Relaxed structures from a DFT study of Ga on Si's site next to Se on Si's site in Si (Fd-3m)

They can include metastable forms, forms that only their symmetry keeps from distorting, and reference structures, such as a clean host or a free molecule. Many lattices were held, and may come from another functional. Learned potentials proposed many of the starting structures, and made any amorphous part.

A supercell with the defect (1 Ga, 1 Se and 214 Si atoms, charge +1), relaxed in r2SCAN:
216
Lattice="16.3327 0 0 0 0 16.3327 0 -16.3327 0" pbc="T T T"
Si 0.68 -15.65 0.679
Si 6.13 -15.65 0.684
Si 11.568 -15.651 0.68
Si 3.403 -12.929 0.681
Si 8.847 -12.929 0.68
Si 14.289 -12.93 0.68
Si 0.68 -10.204 0.685
Si 6.125 -10.208 0.68
Si 11.568 -10.209 0.68
Si 3.403 -7.486 0.68
Si 8.847 -7.487 0.681
Si 14.289 -7.492 0.685
Si 0.68 -4.766 0.68
Si 6.125 -4.765 0.68
Si 11.567 -4.765 0.682
Si 3.405 -2.042 0.68
Si 8.843 -2.042 0.684
Si 14.289 -2.041 0.679
Si 4.766 -14.288 2.04
Si 10.208 -14.289 2.04
Si 15.652 -14.29 2.039
Si 2.044 -11.569 2.042
Si 7.487 -11.568 2.04
Si 12.929 -11.568 2.04
Si 4.765 -8.847 2.04
Si 10.208 -8.847 2.041
Si 15.651 -8.845 2.043
Si 2.042 -6.126 2.039
Si 7.487 -6.125 2.04
Si 12.928 -6.126 2.04
Si 4.765 -3.402 2.039
Si 10.209 -3.403 2.043
Si 15.65 -3.404 2.036
Si 2.044 -0.678 2.035
Si 7.486 -0.679 2.042
Si 12.929 -0.68 2.039
Si 3.403 -15.651 3.398
Si 8.843 -15.65 3.397
Si 14.285 -15.646 3.397
Si 0.677 -12.931 3.404
Si 6.125 -12.929 3.402
Si 11.567 -12.928 3.4
Si 3.403 -10.208 3.402
Si 8.847 -10.208 3.402
Si 14.289 -10.204 3.398
Si 0.684 -7.488 3.401
Si 6.126 -7.488 3.401
Si 11.568 -7.486 3.403
Si 3.409 -4.77 3.396
Si 8.848 -4.765 3.402
Si 14.291 -4.764 3.399
Si 0.68 -2.041 3.389
Si 6.128 -2.045 3.4
Si 11.57 -2.039 3.404
Si 2.043 -3.402 4.742
Si 15.653 -0.68 4.745
Si 2.049 -14.291 4.763
Si 7.488 -14.288 4.761
Si 12.927 -14.287 4.761
Si 4.765 -11.568 4.762
Si 10.208 -11.568 4.763
Si 15.651 -11.558 4.753
Si 2.042 -8.849 4.762
Si 7.487 -8.847 4.763
Si 12.928 -8.848 4.761
Si 4.766 -6.127 4.761
Si 10.208 -6.125 4.763
Si 15.643 -6.134 4.754
Si 7.489 -3.402 4.762
Si 12.932 -3.409 4.765
Si 4.775 -0.67 4.752
Si 10.198 -0.679 4.752
Si 6.13 -15.651 6.124
Si 0.647 -15.637 6.118
Si 11.549 -15.649 6.106
Si 3.401 -12.927 6.126
Si 8.846 -12.929 6.124
Si 14.288 -12.911 6.106
Si 0.68 -10.209 6.123
Si 6.125 -10.208 6.124
Si 11.567 -10.207 6.124
Si 3.409 -7.494 6.118
Si 8.847 -7.486 6.124
Si 14.291 -7.491 6.125
Si 0.707 -4.789 6.099
Si 6.132 -4.77 6.118
Si 11.566 -4.762 6.127
Si 3.43 -2.067 6.098
Si 8.848 -2.042 6.123
Si 14.277 -2.008 6.12
Si 15.593 -3.485 7.408
Si 2.125 -0.619 7.402
Si 4.764 -14.291 7.478
Si 10.206 -14.287 7.484
Si 15.636 -14.26 7.477
Si 2.04 -11.567 7.487
Si 7.485 -11.569 7.483
Si 12.927 -11.567 7.485
Si 15.65 -8.852 7.484
Si 4.765 -8.849 7.486
Si 10.209 -8.845 7.484
Si 2.042 -6.146 7.485
Si 7.488 -6.126 7.485
Si 12.931 -6.124 7.478
Si 4.786 -3.403 7.484
Si 10.207 -3.401 7.487
Si 7.492 -0.678 7.483
Si 12.899 -0.664 7.476
Si 8.849 -15.65 8.847
Si 14.253 -15.615 8.79
Si 0.679 -12.925 8.849
Si 11.556 -12.918 8.848
Si 3.404 -10.209 8.847
Si 8.842 -10.204 8.847
Si 14.289 -10.21 8.848
Si 0.679 -7.499 8.848
Si 6.127 -7.488 8.844
Si 3.428 -4.789 8.82
Si 8.847 -4.766 8.847
Se 0.719 -2.076 8.808
Si 6.138 -2.041 8.847
Si 11.564 -2.041 8.849
Si 3.409 -15.637 8.881
Si 6.124 -12.931 8.85
Si 11.569 -7.485 8.851
Si 14.276 -4.772 8.883
Si 2.05 -14.26 10.225
Si 7.488 -14.29 10.207
Si 12.918 -14.279 10.197
Si 4.774 -11.558 10.209
Si 10.201 -11.562 10.208
Si 15.65 -11.568 10.21
Si 2.043 -8.853 10.21
Si 7.484 -8.845 10.209
Si 12.928 -8.85 10.208
Si 4.773 -6.134 10.217
Si 10.196 -6.136 10.209
Si 15.651 -6.145 10.209
Si 7.491 -3.404 10.21
Si 12.897 -3.413 10.225
Si 4.782 -0.68 10.207
Si 10.207 -0.678 10.21
Si 2.12 -3.484 10.267
Ga 15.518 -0.548 10.342
Si 11.574 -15.654 11.568
Si 0.737 -15.615 11.607
Si 6.13 -15.646 11.575
Si 3.421 -12.911 11.572
Si 8.848 -12.929 11.571
Si 14.292 -12.936 11.568
Si 0.679 -10.21 11.571
Si 6.13 -10.204 11.571
Si 11.567 -10.21 11.571
Si 3.402 -7.491 11.569
Si 8.842 -7.492 11.571
Si 14.283 -7.494 11.577
Si 0.644 -4.771 11.584
Si 6.129 -4.764 11.569
Si 11.548 -4.783 11.573
Si 14.252 -2.101 11.608
Si 3.408 -2.008 11.583
Si 8.848 -2.041 11.571
Si 4.766 -14.287 12.933
Si 10.211 -14.293 12.928
Si 15.663 -14.279 12.942
Si 2.043 -11.567 12.933
Si 7.488 -11.568 12.931
Si 12.932 -11.572 12.928
Si 4.766 -8.848 12.932
Si 10.207 -8.848 12.931
Si 15.652 -8.85 12.932
Si 2.049 -6.124 12.929
Si 7.487 -6.126 12.932
Si 12.926 -6.127 12.934
Si 4.763 -3.409 12.928
Si 10.206 -3.403 12.933
Si 7.488 -0.68 12.931
Si 12.919 -0.69 12.941
Si 15.635 -3.413 12.963
Si 2.051 -0.664 12.961
Si 8.848 -15.651 14.292
Si 14.292 -15.654 14.286
Si 3.421 -15.649 14.311
Si 0.679 -12.918 14.304
Si 6.127 -12.928 14.293
Si 11.569 -12.931 14.291
Si 3.403 -10.207 14.293
Si 8.847 -10.209 14.293
Si 14.289 -10.21 14.293
Si 0.676 -7.485 14.291
Si 6.125 -7.486 14.292
Si 11.566 -7.489 14.294
Si 3.401 -4.762 14.294
Si 8.845 -4.765 14.293
Si 14.287 -4.783 14.312
Si 0.679 -2.041 14.296
Si 6.123 -2.039 14.29
Si 11.557 -2.041 14.303
Si 12.932 -14.293 15.649
Si 2.043 -14.287 15.654
Si 7.488 -14.289 15.652
Si 4.765 -11.568 15.652
Si 10.209 -11.569 15.651
Si 15.652 -11.562 15.659
Si 2.044 -8.845 15.651
Si 7.487 -8.847 15.652
Si 12.929 -8.848 15.653
Si 4.765 -6.125 15.652
Si 10.207 -6.125 15.653
Si 15.65 -6.135 15.663
Si 2.04 -3.401 15.653
Si 7.484 -3.403 15.651
Si 12.927 -3.403 15.654
Si 4.775 -0.679 15.662
Si 10.201 -0.68 15.659
Si 15.65 -0.678 15.653
